Relaxed structures from a DFT study of the aqueous cleavage of the Si-Ge bond of SiH2(OH)-GeH3 (a cluster model of SiGe) by OH⁻; 3 further explicit waters

They can include metastable forms and fragments. Learned potentials proposed many of the starting structures.

The reactants' complex (1 Ge, 13 H, 5 O and 1 Si atoms, charge -1, singlet), relaxed in B3LYP-D4 in a continuum of water:
20
pbc="F F F"
O -0.632 -0.291 0.558
Si 0.489 -1.017 1.464
Ge 2.707 -0.353 0.819
O -0.322 0.698 -3.112
O -2.927 0.558 1.575
O -1.413 -1.454 -1.674
O 0.056 1.973 -0.634
H -0.125 1.242 -2.317
H 0.44 -2.511 1.363
H 0.347 -0.706 2.922
H 3.055 -0.795 -0.624
H 2.884 1.186 0.851
H 3.809 -0.942 1.736
H -0.742 -0.102 -2.724
H -2.849 1.522 1.605
H -2.049 0.243 1.207
H -1.142 -1.036 -0.799
H -2.381 -1.462 -1.662
H -0.193 1.127 -0.149
H 0.986 2.121 -0.404

The products' complex (1 Ge, 13 H, 5 O and 1 Si atoms, charge -1, singlet), relaxed in B3LYP-D4 in a continuum of water:
20
pbc="F F F"
O -0.192 -0.7 1.672
Si -1.711 -0.445 1.238
Ge 0.571 -0.539 -2.456
O -0.193 2.735 -0.032
O 1.546 1.211 1.395
O -1.898 0.568 -0.073
O 1.127 -2.789 0.775
H 0.887 0.445 1.512
H -2.413 -1.69 0.802
H -2.503 0.144 2.367
H 1.497 -1.015 -3.592
H -0.189 -1.748 -1.885
H -0.431 0.484 -3.018
H -0.496 3.464 0.53
H 0.607 -1.988 1.099
H 2.211 0.877 0.774
H -1.349 1.389 -0.073
H 0.505 2.268 0.501
H 1.417 0.113 -1.352
H 1.006 -2.782 -0.186

An intermediate (1 Ge, 13 H, 5 O and 1 Si atoms, charge -1, singlet), relaxed in B3LYP-D4 in a continuum of water:
20
pbc="F F F"
O 0.123 1.248 -0.373
Si -0.993 0.129 -1.024
Ge 0.87 -0.599 -2.644
O 2.41 0.152 0.665
O 0.848 -1.172 2.62
O -2.216 0.719 0.148
O -1.506 0.34 2.715
H -3.084 0.312 0.009
H -1.053 -1.285 -0.542
H -1.842 0.437 -2.217
H 1.476 0.422 -3.68
H 2.195 -1.246 -2.082
H 0.389 -1.743 -3.618
H 1.625 0.59 0.253
H 0.034 -0.619 2.645
H 1.422 -0.742 1.949
H 2.714 -0.468 -0.016
H -1.797 0.505 1.775
H -1.355 1.221 3.089
H -0.26 1.8 0.328

An intermediate (1 Ge, 13 H, 5 O and 1 Si atoms, charge -1, singlet), relaxed in B3LYP-D4 in a continuum of water:
20
pbc="F F F"
O 1.751 1.873 0.516
Si 0.255 2.467 0.183
Ge -1.742 -1.327 1.501
O -1.117 -0.456 -1.657
O 1.396 -1.579 -1.742
O -0.287 2.101 -1.328
O 1.918 -0.781 0.845
H 1.94 -1.069 -2.361
H 0.379 3.938 0.227
H -0.714 1.961 1.188
H -2.295 -2.68 2.154
H -0.349 -1.381 2.305
H -2.443 -0.366 2.571
H -1.423 -0.76 -0.75
H 1.838 0.889 0.668
H 1.761 -1.112 -0.075
H -0.63 1.184 -1.491
H -1.844 -0.666 -2.265
H 0.489 -1.199 -1.827
H 1.114 -1.037 1.339
